Relaxed point defects in In4AsP3 (P-43m)

Each is one defect in a periodic cell, named by the atoms that it adds and removes. Nearby atoms may have rearranged, and its site needn't be the most stable one. Unless it was free, the lattice is the bulk crystal's, which may come from another functional.

Ge in place of one As atom (As5GeIn24P18, charge +3), loosely relaxed in r2SCAN+rVV10:
48
Lattice="-5.934 -5.934 5.934 -5.934 5.934 5.934 -5.934 0 -11.8681" pbc="T T T"
In -7.29 1.375 -7.606
P -8.669 2.895 -6.192
P -8.878 -2.883 -5.917
As -5.96 0.017 -5.855
As -11.833 0.078 -5.865
Ge -11.577 5.701 -5.87
In -10.233 1.735 -4.621
In -10.391 -4.331 -4.476
In -13.308 -1.518 -4.444
In -7.522 -1.408 -4.349
P -11.169 4.131 -3.863
P -6.024 -2.964 -2.991
P -11.804 -2.942 -2.974
P -9 0.146 -2.978
P -3.038 -0.042 -2.937
P -5.948 2.944 -2.879
In -4.496 -1.549 -1.504
In -10.367 -1.439 -1.528
In -7.42 1.426 -1.459
In -7.244 -4.19 -1.191
In -13.667 1.234 -1.23
In -10.159 4.515 -1.067
P -8.984 -2.917 0.054
As -5.964 -0.099 0.069
As -11.845 0.001 0.067
P -8.838 2.828 0.142
In -1.899 -1.219 1.274
In -13.324 -1.679 1.431
In -4.522 1.531 1.5
In -10.384 -4.401 1.585
In -7.464 -1.564 1.642
In -10.376 1.473 1.63
In -7.468 4.425 1.6
P -15.33 -0.558 2.64
P -3.095 0.039 3.008
P -5.981 2.937 2.98
P -6.004 -3.093 3.139
P -8.917 -0.027 3.054
In -10.329 -1.563 4.473
In -4.507 -1.512 4.468
In -7.432 1.476 4.46
In -7.531 -4.64 4.591
P -8.966 2.906 5.917
P -8.885 -3.008 6.005
As -11.871 -0.074 5.987
In -10.428 1.536 7.503
P -8.875 0.002 8.811
In -10.243 -1.632 10.216

Ge in place of one As atom (As5GeIn24P18, charge -3), relaxed in r2SCAN+rVV10:
48
Lattice="-5.934 -5.934 5.934 -5.934 5.934 5.934 -5.934 0 -11.8681" pbc="T T T"
P -8.871 -0.047 -8.928
In -7.426 1.477 -7.458
P -8.901 -2.991 -5.995
As -5.896 -0.041 -5.973
P -8.841 2.972 -5.947
In -10.409 -4.428 -4.486
In -7.451 -1.563 -4.487
In -10.349 1.505 -4.478
In -13.37 -1.513 -4.412
P -8.915 -0.053 -3.054
P -11.935 2.924 -3.065
P -14.809 0 -2.973
P -6.014 -2.968 -2.928
P -11.849 -2.947 -2.941
P -3.039 0.101 -2.929
In -7.452 1.495 -1.659
In -10.396 4.44 -1.724
In -16.288 -1.471 -1.47
In -4.494 -1.469 -1.51
In -10.398 -1.437 -1.472
In -13.315 1.446 -1.49
P -8.936 2.978 -0.325
P -8.9 -2.96 -0.052
As -6.008 0.049 0.01
As -11.708 0.162 0.13
In -13.317 -1.437 1.445
In -10.355 -4.382 1.472
In -7.485 -1.522 1.515
In -4.389 1.482 1.501
In -10.023 1.846 1.737
In -7.902 3.959 1.882
P -5.92 -2.962 2.91
P -11.862 -2.936 2.921
P -14.815 0.062 2.896
P -8.942 -0.098 3.04
P -5.82 2.908 3.008
In -7.411 -4.401 4.424
In -4.423 -1.515 4.386
In -7.46 1.508 4.379
In -10.474 -1.505 4.543
In -13.338 1.413 4.499
Ge -5.953 -5.922 5.899
P -8.898 -2.957 5.939
As -5.935 -0.028 5.911
P -8.989 2.92 5.894
As -12.09 -0.204 6.153
In -7.452 4.41 7.313
In -10.425 1.414 7.385

Ge in place of one As atom (As5GeIn24P18, charge +2, atomic moments summing to 1.7 μB), relaxed in r2SCAN+rVV10:
48
Lattice="-5.934 -5.934 5.934 -5.934 5.934 5.934 -5.934 0 -11.8681" pbc="T T T"
In -7.43 1.502 -7.441
P -8.883 -2.956 -5.962
As -5.931 -0.006 -5.934
P -8.888 2.969 -5.918
In -10.276 -4.375 -4.373
In -13.354 -1.504 -4.442
In -7.438 -1.497 -4.415
In -10.351 1.499 -4.429
P -11.873 -2.97 -2.971
P -8.897 0.001 -2.97
P -2.987 -0.013 -2.98
P -11.84 2.983 -2.978
P -5.934 2.964 -2.962
In -16.216 -1.557 -1.571
In -7.426 -4.407 -1.503
In -10.336 -1.503 -1.507
In -4.454 -1.497 -1.508
In -13.36 1.513 -1.517
In -7.446 1.513 -1.506
In -10.349 4.433 -1.496
P -8.901 -2.977 -0.003
As -11.857 0.002 -0.014
As -5.948 0.001 0.009
P -8.901 2.967 -0.001
In -10.378 -4.407 1.497
In -13.346 -1.5 1.505
In -7.464 -1.506 1.507
In -10.355 1.513 1.505
In -4.439 1.51 1.513
In -7.452 4.435 1.493
In -1.584 -1.558 1.566
P -5.925 -2.971 2.968
P -14.814 -0.015 2.974
P -8.905 0 2.967
P -2.98 0.015 2.977
P -11.868 2.966 2.959
P -5.961 2.982 2.97
In -7.526 -4.375 4.37
In -10.367 -1.498 4.41
In -4.448 -1.503 4.438
In -7.45 1.499 4.424
Ge -5.93 -5.926 5.928
As -11.869 -0.004 5.929
As -5.934 0.016 5.931
P -8.912 2.971 5.912
P -8.918 -2.956 5.954
In -10.372 1.502 7.438
P -8.884 0.019 8.885

Ge in place of one As atom (As11GeIn48P36, charge -1), relaxed in r2SCAN+rVV10:
96
Lattice="5.934 11.8681 5.934 5.934 5.934 -11.8681 -5.934 11.8681 -5.934" pbc="T T T"
In 1.506 16.295 -13.392
P 2.965 14.835 -11.87
As 0.001 17.802 -11.873
P 2.97 20.773 -11.868
In 4.426 10.349 -10.36
In 1.505 13.372 -10.366
In -1.508 16.298 -10.366
In 4.428 16.293 -10.365
In 1.506 19.309 -10.367
In 4.425 22.236 -10.361
P 5.945 8.909 -8.892
P 2.967 11.868 -8.901
P -0.002 14.83 -8.905
P 5.936 14.834 -8.9
P 2.968 17.8 -8.903
P 5.936 20.772 -8.905
P 2.963 23.735 -8.894
P 5.921 26.695 -8.894
In 4.425 7.443 -7.456
In 1.502 10.364 -7.441
In 7.436 10.368 -7.44
In -1.522 13.377 -7.442
In 4.428 13.373 -7.443
In 1.504 16.29 -7.449
In 7.457 16.294 -7.442
In 4.434 19.307 -7.444
In 1.505 22.228 -7.436
In 7.444 22.233 -7.441
In 4.428 25.245 -7.435
P 2.962 8.896 -5.935
As -0.005 11.868 -5.932
As 5.929 11.866 -5.924
P -2.959 14.843 -5.923
P 2.967 14.833 -5.935
P 8.894 14.827 -5.918
As 0.009 17.8 -5.939
As 5.942 17.8 -5.933
P 2.976 20.766 -5.936
P 8.898 20.775 -5.944
As 5.935 23.732 -5.937
In -4.465 13.346 -4.464
In 10.393 16.331 -4.459
In 1.501 7.438 -4.428
In -1.524 10.361 -4.428
In 4.419 10.356 -4.43
In 1.501 13.375 -4.428
In 7.437 13.377 -4.425
In -1.506 16.302 -4.433
In 4.432 16.294 -4.429
In 1.509 19.31 -4.431
In 7.46 19.309 -4.426
In 4.434 22.232 -4.428
P -2.97 5.938 -2.97
P 2.966 5.934 -2.966
P -0.002 8.901 -2.968
P 5.933 8.899 -2.967
P -2.966 11.88 -2.965
P 2.965 11.866 -2.965
P -0.001 14.839 -2.964
P 5.931 14.832 -2.957
P -2.961 17.804 -2.96
P 2.974 17.801 -2.971
P 8.894 17.788 -2.955
P 0.015 20.761 -2.974
P 5.94 20.764 -2.972
P 2.978 23.722 -2.973
In 1.507 4.415 -1.508
In -1.506 7.438 -1.506
In 4.425 7.439 -1.506
In 1.503 10.359 -1.505
In -1.511 13.37 -1.511
In 4.424 13.373 -1.5
In 1.507 16.302 -1.508
In 7.44 16.298 -1.499
In -1.507 19.328 -1.507
In 4.433 19.312 -1.506
In 1.474 22.266 -1.475
As 0.001 5.929 0.002
P 2.967 8.9 0.002
As 0 11.871 0.001
As 5.934 11.866 0.008
P 2.962 14.838 0.002
P 8.896 14.83 0.006
As 0 17.806 0.001
As 5.93 17.798 0.001
P 2.973 20.761 -0.013
Ge 0.001 23.73 0.002
In 1.507 7.436 1.507
In 4.426 10.359 1.523
In 1.51 13.368 1.51
In 7.441 13.375 1.527
In 4.427 16.299 1.51
In 1.507 19.326 1.507
P 2.967 11.878 2.967
P 5.923 14.842 2.964
In 4.465 13.344 4.465

Ge in place of one As atom (As11GeIn48P36, charge +1, atomic moments summing to 1.2 μB), relaxed in r2SCAN+rVV10:
96
Lattice="5.934 11.8681 5.934 5.934 5.934 -11.8681 -5.934 11.8681 -5.934" pbc="T T T"
P 2.96 11.898 -14.836
P -0.012 14.861 -14.831
P 2.99 17.809 -14.809
In 4.427 13.393 -13.371
In 1.503 16.308 -13.368
In 4.439 19.331 -13.36
Ge 5.919 5.978 -11.878
P 2.947 8.936 -11.881
As -0.009 11.899 -11.866
As 5.932 11.883 -11.864
P 2.966 14.849 -11.863
As -0.003 17.822 -11.868
As 5.934 17.815 -11.864
P 2.966 20.788 -11.866
As 5.929 23.762 -11.867
In 4.423 10.369 -10.367
In 1.508 13.393 -10.356
In 7.437 13.394 -10.359
In -1.507 16.316 -10.356
In 4.421 16.313 -10.359
In 1.503 19.328 -10.359
In 7.425 19.336 -10.367
In 4.42 22.257 -10.359
In 7.433 25.274 -10.359
P 2.948 5.968 -8.887
P -0.004 8.929 -8.898
P 5.937 8.911 -8.906
P -2.957 11.906 -8.909
P 2.967 11.882 -8.9
P 8.9 11.893 -8.898
P 0.006 14.862 -8.897
P 5.927 14.852 -8.9
P 2.965 17.826 -8.899
P 8.874 17.829 -8.919
P 5.922 20.796 -8.902
P 2.96 23.764 -8.899
In 4.424 7.466 -7.434
In 1.507 10.381 -7.437
In 7.447 10.379 -7.441
In -1.497 13.402 -7.439
In 4.421 13.392 -7.442
In 1.513 16.318 -7.438
In 7.432 16.318 -7.447
In 4.424 19.33 -7.441
In 10.345 19.298 -7.433
In 1.497 22.252 -7.439
In 7.427 22.259 -7.448
In 4.412 25.267 -7.434
P 2.962 2.995 -5.929
As -0.003 5.961 -5.93
P -2.961 8.92 -5.929
P 2.966 8.925 -5.927
As -0.001 11.888 -5.929
As 5.933 11.888 -5.936
P -2.971 14.85 -5.927
P 2.964 14.854 -5.93
P 8.9 14.87 -5.933
As 0.001 17.825 -5.926
As 5.929 17.826 -5.931
P 2.961 20.795 -5.934
In 1.513 7.454 -4.42
In -1.496 10.372 -4.419
In 4.425 10.38 -4.42
In -4.4 13.353 -4.404
In 1.507 13.393 -4.423
In 7.436 13.398 -4.423
In -1.504 16.316 -4.416
In 4.422 16.316 -4.429
In 10.354 16.338 -4.408
In 1.51 19.337 -4.419
In 7.435 19.34 -4.433
In 4.426 22.245 -4.432
P -0.024 2.995 -2.968
P 2.969 5.948 -2.956
P 0.009 8.913 -2.96
P 5.932 8.92 -2.964
P 2.967 11.888 -2.964
P 0.001 14.855 -2.961
P 5.926 14.857 -2.966
P 2.966 17.829 -2.964
P 0.006 20.81 -2.952
In 1.496 4.435 -1.506
In 4.426 7.459 -1.502
In 1.51 10.378 -1.503
In 4.421 13.393 -1.501
In 1.505 16.323 -1.505
In 7.426 16.307 -1.5
In -1.504 19.341 -1.503
In 4.431 19.33 -1.508
In 1.533 22.275 -1.487
P 2.967 8.918 0.006
As 5.932 11.892 0.007
P 2.96 14.858 -0.003
In 4.421 10.384 1.515
In 7.426 13.406 1.516
In 4.414 16.318 1.506

Ge in place of one As atom (As11GeIn48P36, atomic moments summing to 0.6 μB), relaxed in r2SCAN+rVV10:
96
Lattice="5.934 11.8681 5.934 5.934 5.934 -11.8681 -5.934 11.8681 -5.934" pbc="T T T"
P 2.967 11.89 -14.833
P -0.007 14.845 -14.829
In 1.507 16.321 -13.393
Ge 5.934 5.976 -11.865
P 2.957 8.94 -11.874
As -0.01 11.891 -11.858
P 2.963 14.859 -11.875
As -0.001 17.822 -11.876
P 2.968 20.79 -11.871
In 4.43 10.379 -10.361
In 1.507 13.402 -10.366
In -1.509 16.323 -10.362
In 4.426 16.317 -10.37
In 1.505 19.329 -10.368
In 7.439 19.325 -10.357
In 4.421 22.25 -10.363
In 7.439 25.261 -10.357
P 2.98 5.943 -8.917
P 0.005 8.921 -8.901
P 5.947 8.932 -8.899
P -2.98 11.883 -8.88
P 2.967 11.894 -8.906
P -0.003 14.858 -8.902
P 5.93 14.858 -8.905
P 2.968 17.824 -8.904
P 8.899 17.838 -8.899
P 5.931 20.794 -8.902
P 2.962 23.756 -8.897
In 4.434 7.463 -7.462
In 7.446 16.318 -7.452
In 1.508 10.388 -7.445
In 7.442 10.385 -7.443
In -1.515 13.402 -7.437
In 4.427 13.399 -7.445
In 1.508 16.315 -7.446
In 4.43 19.328 -7.443
In 10.382 19.311 -7.404
In 1.502 22.248 -7.437
In 7.432 22.255 -7.44
In 4.419 25.26 -7.433
P 2.963 2.986 -5.924
As 0.01 5.949 -5.937
P -2.952 8.905 -5.928
P 2.967 8.917 -5.945
As -0.003 11.888 -5.934
As 5.925 11.885 -5.935
P 8.881 14.838 -5.938
P -2.953 14.874 -5.924
P 2.965 14.855 -5.934
As 0.009 17.826 -5.938
As 5.937 17.822 -5.933
P 2.971 20.791 -5.931
In -4.446 13.377 -4.464
In 10.383 16.295 -4.473
In 1.51 7.463 -4.43
In -1.512 10.384 -4.42
In 4.42 10.375 -4.433
In 1.504 13.394 -4.427
In 7.429 13.383 -4.427
In -1.498 16.324 -4.427
In 4.429 16.313 -4.43
In 1.513 19.325 -4.428
In 7.453 19.331 -4.433
In 4.42 22.246 -4.415
P -0.011 3.001 -2.966
P 2.969 5.961 -2.963
P 0.007 8.922 -2.968
P 5.935 8.922 -2.97
P -2.964 11.9 -2.967
P 2.968 11.886 -2.968
P 0.002 14.857 -2.965
P 5.933 14.852 -2.964
P 2.974 17.822 -2.965
P 0.005 20.781 -2.971
In 1.509 4.445 -1.506
In -1.504 7.464 -1.508
In 4.428 7.468 -1.503
In 1.508 10.382 -1.503
In -1.508 13.39 -1.511
In 4.424 13.391 -1.5
In 1.508 16.315 -1.508
In 7.45 16.306 -1.513
In -1.509 19.329 -1.512
In 4.439 19.322 -1.508
In 1.482 22.232 -1.464
As 0.002 5.958 0.001
P 2.971 8.926 0.005
As 0.001 11.895 -0.001
As 5.935 11.888 0.009
P 2.964 14.856 0.002
As -0.001 17.821 0.001
In 1.508 7.463 1.506
In 4.423 10.386 1.525
In 7.431 13.397 1.528
In 4.426 16.315 1.507
P 2.969 5.956 2.966

One interstitial H atom (As6HIn24P18, charge +1), loosely relaxed in r2SCAN+rVV10:
49
Lattice="-5.934 -5.934 5.934 -5.934 5.934 5.934 -5.934 0 -11.8681" pbc="T T T"
In -7.447 -1.508 -10.327
In -7.558 1.479 -7.332
P -8.834 -2.906 -5.981
As -5.926 0.013 -5.934
P -8.958 2.999 -5.883
In -9.971 -4.75 -4.77
In -7.392 -1.492 -4.392
In -10.376 1.492 -4.408
H -11.456 -3.761 -3.557
P -8.891 0.001 -2.969
P -2.953 -0.002 -2.959
P -5.904 2.937 -2.954
P -11.855 2.975 -2.974
P -12.089 -2.794 -2.761
In -7.397 -4.393 -1.495
In -10.296 -1.47 -1.45
In -4.409 -1.496 -1.493
In -13.335 1.507 -1.544
In -7.442 1.514 -1.501
In -10.374 4.422 -1.502
P -8.884 -2.976 0.014
As -11.868 0.007 0.013
As -5.935 0 -0.007
As -0.04 -0.012 -0.027
P -8.902 2.977 -0.005
In -10.339 -4.439 1.516
In -13.316 -1.559 1.521
In -7.44 -1.488 1.507
In -10.344 1.514 1.51
In -4.436 1.502 1.499
In -7.44 4.434 1.503
P -5.938 -2.959 2.949
P -5.947 2.951 2.948
P -14.759 -0.038 3.009
P -8.898 0.004 2.969
P -2.982 0.005 2.974
P -11.834 2.975 2.973
In -7.448 -4.386 4.403
In -10.362 -1.496 4.419
In -4.462 -1.503 4.405
In -7.445 1.512 4.431
In -4.458 4.403 4.395
P -8.919 -2.971 5.926
As -11.86 -0.001 5.935
As -5.939 -0.002 5.938
P -8.887 2.978 5.945
In -7.528 -1.448 7.399
In -10.365 1.523 7.431
P -8.936 0.027 8.918

One interstitial H atom (As6HIn24P18, charge -1), relaxed in r2SCAN+rVV10:
49
Lattice="-5.934 -5.934 5.934 -5.934 5.934 5.934 -5.934 0 -11.8681" pbc="T T T"
In -7.413 1.446 -7.463
P -8.848 -2.987 -6.051
P -8.879 2.926 -5.992
As -11.751 -5.873 -5.875
As -5.929 -0.061 -5.927
In -10.326 1.491 -4.461
In -13.301 4.427 -4.477
In -7.469 -1.614 -4.394
In -4.392 1.439 -4.432
In -10.148 -4.304 -4.288
H -8.844 -3.136 -3.021
P -11.907 -2.984 -2.984
P -8.876 0.002 -2.991
P -2.898 -0.032 -2.974
P -11.847 2.923 -3.002
P -5.886 2.921 -2.996
In -7.589 -4.296 -1.719
In -10.306 -1.579 -1.571
In -13.348 1.447 -1.572
In -4.356 -1.533 -1.519
In -7.409 1.491 -1.536
In -10.359 4.354 -1.499
P -8.904 -2.985 0.039
As -11.831 -0.042 -0.046
As -5.906 -0.038 -0.026
P -8.855 2.927 -0.007
In -13.324 -1.585 1.45
In -7.376 4.434 1.448
In -7.411 -1.544 1.499
In -10.311 1.451 1.474
In -4.397 1.488 1.479
P -5.902 -3.01 2.931
P -14.808 -0.17 2.942
P -2.936 -0.033 2.916
P -11.75 2.951 2.928
P -5.902 2.958 2.936
P -8.862 -0.037 2.955
In -7.374 -4.471 4.433
In -10.374 -1.503 4.416
In -4.401 -1.536 4.362
In -7.405 1.49 4.395
As -11.926 0.062 5.811
P -8.894 -2.993 5.882
As -5.9 -0.038 5.9
P -8.847 2.941 5.925
In -7.445 -1.541 7.396
In -10.361 1.457 7.37
P -8.904 -0.038 8.844
In -10.363 -1.5 10.361

One interstitial Mg atom (As6In24MgP18), loosely relaxed in r2SCAN+rVV10:
49
Lattice="-5.934 -5.934 5.934 -5.934 5.934 5.934 -5.934 0 -11.8681" pbc="T T T"
P -8.878 0 -8.854
In -10.33 -1.553 -7.395
In -7.511 1.598 -7.366
As -5.953 0.016 -5.96
P -8.902 -3.122 -5.93
As -11.849 0.014 -5.913
P -8.904 3.193 -5.937
In -7.468 -1.55 -4.475
In -10.292 1.595 -4.505
In -4.331 1.394 -4.434
In -13.455 -1.351 -4.341
In -10.616 -4.197 -4.174
P -11.697 3.213 -3.157
P -5.914 -2.926 -2.989
P -8.919 0.005 -3.015
P -2.867 -0.055 -2.941
P -12.039 -2.713 -2.772
P -14.904 0.064 -2.781
P -5.704 2.683 -2.742
In -13.125 1.741 -1.75
In -7.419 -4.404 -1.575
In -10.278 4.583 -1.594
In -4.388 -1.542 -1.523
In -7.463 1.402 -1.452
In -10.367 -1.389 -1.418
P -8.96 2.967 -0.095
P -8.912 -2.989 -0.027
As -5.933 -0.117 0.001
As -17.665 0.043 -0.036
Mg -14.838 -0.001 0.002
As -12.003 0.043 0.033
In -1.496 -1.393 1.416
In -7.477 4.379 1.415
In -7.479 -1.541 1.523
In -4.398 1.4 1.45
In -10.411 1.532 1.479
In -13.09 -1.758 1.776
P -6.159 2.681 2.732
P -14.762 0.063 2.781
P -8.999 -0.052 2.94
P -5.949 -2.926 2.983
In -4.719 4.183 4.151
In -7.53 1.397 4.43
In -7.388 -4.399 4.453
In -10.326 -1.552 4.515
As -11.867 0.014 5.934
P -8.841 -2.964 6.025
P -8.885 2.945 5.956
In -10.376 1.529 7.506

One interstitial Mg atom (As12In48MgP36, charge +2), relaxed in r2SCAN+rVV10:
97
Lattice="5.934 11.8681 5.934 5.934 5.934 -11.8681 -5.934 11.8681 -5.934" pbc="T T T"
In 1.336 19.316 -16.291
In 4.426 13.349 -13.37
In 1.48 16.26 -13.354
In 4.43 25.276 -13.359
In 4.422 19.317 -13.205
P 2.96 8.906 -11.864
As 0.005 11.876 -11.876
As 5.945 11.861 -11.851
P 2.989 14.838 -11.874
As 0.015 17.819 -11.879
As 5.918 23.728 -11.876
As 5.965 17.78 -11.832
P 2.938 20.803 -11.824
In 4.401 10.375 -10.368
In 1.512 13.378 -10.386
In 7.429 13.405 -10.364
In -1.505 16.31 -10.39
In 7.433 25.216 -10.36
In 4.422 16.294 -10.343
In 1.497 19.308 -10.335
In 7.452 19.322 -10.336
In 4.431 22.247 -10.331
P 2.96 5.941 -8.895
P 5.892 8.936 -8.868
P 2.96 11.887 -8.897
P 8.874 11.912 -8.87
P 5.934 14.845 -8.894
P 0.023 14.863 -8.935
P 2.971 17.805 -8.895
P 8.902 17.8 -8.896
P 5.935 20.772 -8.895
P 2.969 23.751 -8.893
P 5.939 26.704 -8.92
In -1.496 13.373 -7.584
In 1.552 10.306 -7.492
In 4.403 7.438 -7.43
In 7.434 10.375 -7.432
In 4.445 13.374 -7.447
In 1.515 16.3 -7.447
In 7.441 16.305 -7.434
In 4.432 19.315 -7.439
In 10.339 19.322 -7.446
In 1.516 22.241 -7.439
In 7.439 22.232 -7.441
In 4.431 25.255 -7.441
P 2.999 14.859 -5.951
As 0.03 17.842 -5.961
As 11.833 17.777 -5.961
P 2.974 2.975 -5.939
P 2.964 8.902 -5.911
As 0.013 11.857 -5.942
As 5.936 11.875 -5.926
P -2.955 14.827 -5.914
P 8.892 14.842 -5.926
As 5.938 17.811 -5.935
P 2.973 20.774 -5.939
In 4.438 22.231 -4.452
In 1.508 7.417 -4.428
In -1.5 10.214 -4.436
In 4.448 10.359 -4.43
Mg -1.488 13.356 -4.443
In 1.651 13.372 -4.431
In 7.444 13.381 -4.42
In 4.453 16.308 -4.424
In 10.337 16.295 -4.416
In -1.509 16.468 -4.424
In 1.521 19.336 -4.422
In 7.441 19.312 -4.429
P 2.986 5.93 -2.963
P 5.939 8.91 -2.958
P -2.952 11.889 -2.98
P -0.02 14.826 -2.976
P 5.94 14.839 -2.965
P 2.963 17.795 -2.981
P 0 20.775 -2.967
P 5.918 20.766 -2.97
P 2.951 23.721 -2.997
P 0.023 8.869 -2.941
P 3 11.852 -2.941
In 1.477 4.455 -1.542
In 4.42 7.468 -1.514
In 1.514 10.361 -1.505
In 4.453 13.386 -1.496
In 1.542 16.324 -1.474
In 7.442 16.297 -1.508
In 4.431 19.285 -1.513
In 1.508 22.23 -1.515
P 2.968 8.908 0.005
As 5.939 11.864 0.003
P 2.97 14.823 0.002
As 5.934 17.793 0.003
P 2.943 20.735 -0.022
In 4.428 10.372 1.509
In 7.439 13.387 1.485
In 4.428 16.296 1.508
P 5.936 14.822 2.968
P 2.97 17.794 2.967

One interstitial Li atom (As6In24LiP18, charge -1), loosely relaxed in r2SCAN+rVV10:
49
Lattice="-5.934 -5.934 5.934 -5.934 5.934 5.934 -5.934 0 -11.8681" pbc="T T T"
P -8.893 0.029 -8.902
In -7.341 1.44 -7.392
In -10.361 4.401 -7.415
As -5.681 -0.179 -6.184
P -8.871 -2.897 -5.96
P -8.889 2.903 -5.986
As -11.842 -5.922 -5.888
In -7.351 -1.304 -4.524
In -4.47 1.428 -4.513
In -10.454 -4.216 -4.425
In -10.389 1.517 -4.445
P -5.917 -2.894 -3.003
P -8.895 0.031 -2.969
P -2.954 0.023 -2.964
P -11.975 2.907 -3.005
P -5.876 2.897 -2.963
P -11.947 -2.861 -2.922
In -9.795 3.923 -2.071
In -10.355 -1.455 -1.499
In -4.393 -1.483 -1.505
In -13.392 1.453 -1.524
In -7.438 1.531 -1.47
In -7.448 -4.231 -1.427
As -5.933 -0.031 0.022
P -8.937 -2.876 0.083
As -11.979 -0.106 0.108
P -8.884 2.911 0.12
In -1.546 -1.5 1.512
In -10.355 1.452 1.53
In -4.45 1.498 1.526
Li -13.376 1.617 1.506
In -7.44 4.431 1.545
In -7.445 -1.477 1.578
In -13.624 -1.679 1.768
P -5.943 -2.984 2.978
P -8.91 -0.003 3.037
P -14.864 0.342 2.98
P -5.945 2.963 2.995
In -10.366 -1.547 4.434
In -4.423 -1.491 4.372
In -7.436 -4.443 4.46
In -7.439 1.502 4.462
As -11.916 0 5.892
As -5.942 -0.048 5.926
P -8.92 2.963 5.936
P -8.918 -2.986 5.959
In -7.509 -1.476 7.445
In -10.408 1.493 7.417
P -8.976 -0.001 8.901

One interstitial Li atom (As12In48LiP36, charge +1), relaxed in r2SCAN+rVV10:
97
Lattice="5.934 11.8681 5.934 5.934 5.934 -11.8681 -5.934 11.8681 -5.934" pbc="T T T"
In 1.416 19.313 -16.295
In 1.503 16.285 -13.374
In 4.426 25.261 -13.366
In 4.424 19.315 -13.283
P 2.965 8.903 -11.866
As 0.002 11.871 -11.873
As 5.942 11.86 -11.851
P 2.986 14.838 -11.875
As 0.011 17.819 -11.879
As 5.92 23.728 -11.874
P 2.951 20.789 -11.847
In 4.409 10.368 -10.358
In 1.507 13.383 -10.38
In 7.437 13.389 -10.359
In -1.5 16.301 -10.381
In 4.426 16.296 -10.35
In 1.504 19.313 -10.346
In 7.446 19.316 -10.347
In 4.426 22.239 -10.344
P 2.963 5.937 -8.897
P 5.916 8.92 -8.884
P 2.959 11.888 -8.899
P 8.886 11.888 -8.881
P 5.936 14.841 -8.897
P 0.013 14.85 -8.915
P 2.97 17.807 -8.897
P 5.934 20.772 -8.898
P 2.97 23.748 -8.893
P 5.942 26.703 -8.917
In 1.528 10.336 -7.464
In -1.503 13.375 -7.515
In 4.41 7.447 -7.437
In 7.433 10.372 -7.432
In 4.437 13.38 -7.443
In 1.513 16.301 -7.444
In 7.441 16.302 -7.437
In 4.431 19.314 -7.441
In 10.348 19.314 -7.446
In 1.513 22.237 -7.44
In 7.441 22.23 -7.441
In 4.433 25.254 -7.44
P 2.969 2.97 -5.935
P 2.962 8.901 -5.912
As 0.009 11.864 -5.937
As 5.933 11.876 -5.926
P -2.956 14.828 -5.918
P 2.983 14.85 -5.941
P 8.894 14.837 -5.929
As 0.017 17.82 -5.946
As 5.939 17.812 -5.932
As 11.85 17.787 -5.949
P 2.971 20.771 -5.938
In 1.508 7.423 -4.42
In -1.503 10.286 -4.431
In 4.438 10.362 -4.425
Li -1.471 13.346 -4.442
In 1.587 13.375 -4.426
In 7.442 13.38 -4.42
In 4.444 16.303 -4.427
In 10.347 16.294 -4.422
In -1.508 16.388 -4.424
In 1.515 19.325 -4.425
In 7.443 19.315 -4.424
In 4.432 22.23 -4.44
P 2.987 5.925 -2.962
P 0.014 8.888 -2.952
P 5.936 8.907 -2.96
P -2.956 11.886 -2.976
P -0.014 14.828 -2.974
P 5.936 14.837 -2.964
P 2.961 17.793 -2.98
P -0.001 20.77 -2.967
P 5.92 20.766 -2.964
P 2.959 23.727 -2.982
P 2.986 11.86 -2.95
In 1.499 4.433 -1.518
In -1.502 7.425 -1.507
In 4.424 7.456 -1.508
In 1.513 10.361 -1.503
In 4.442 13.38 -1.499
In 1.517 16.302 -1.495
In 7.441 16.296 -1.507
In 4.423 19.292 -1.511
In 1.506 22.228 -1.514
P 2.968 8.903 0.006
As 0.017 11.857 0.019
As 5.936 11.863 0.004
P 2.969 14.826 0.002
As 5.935 17.798 0.001
P 2.955 20.755 -0.012
In 4.427 10.365 1.509
In 7.439 13.379 1.496
In 4.427 16.298 1.507
In 1.505 19.292 1.502
P 2.967 11.865 2.967
P 5.934 14.825 2.967
P 2.968 17.798 2.968
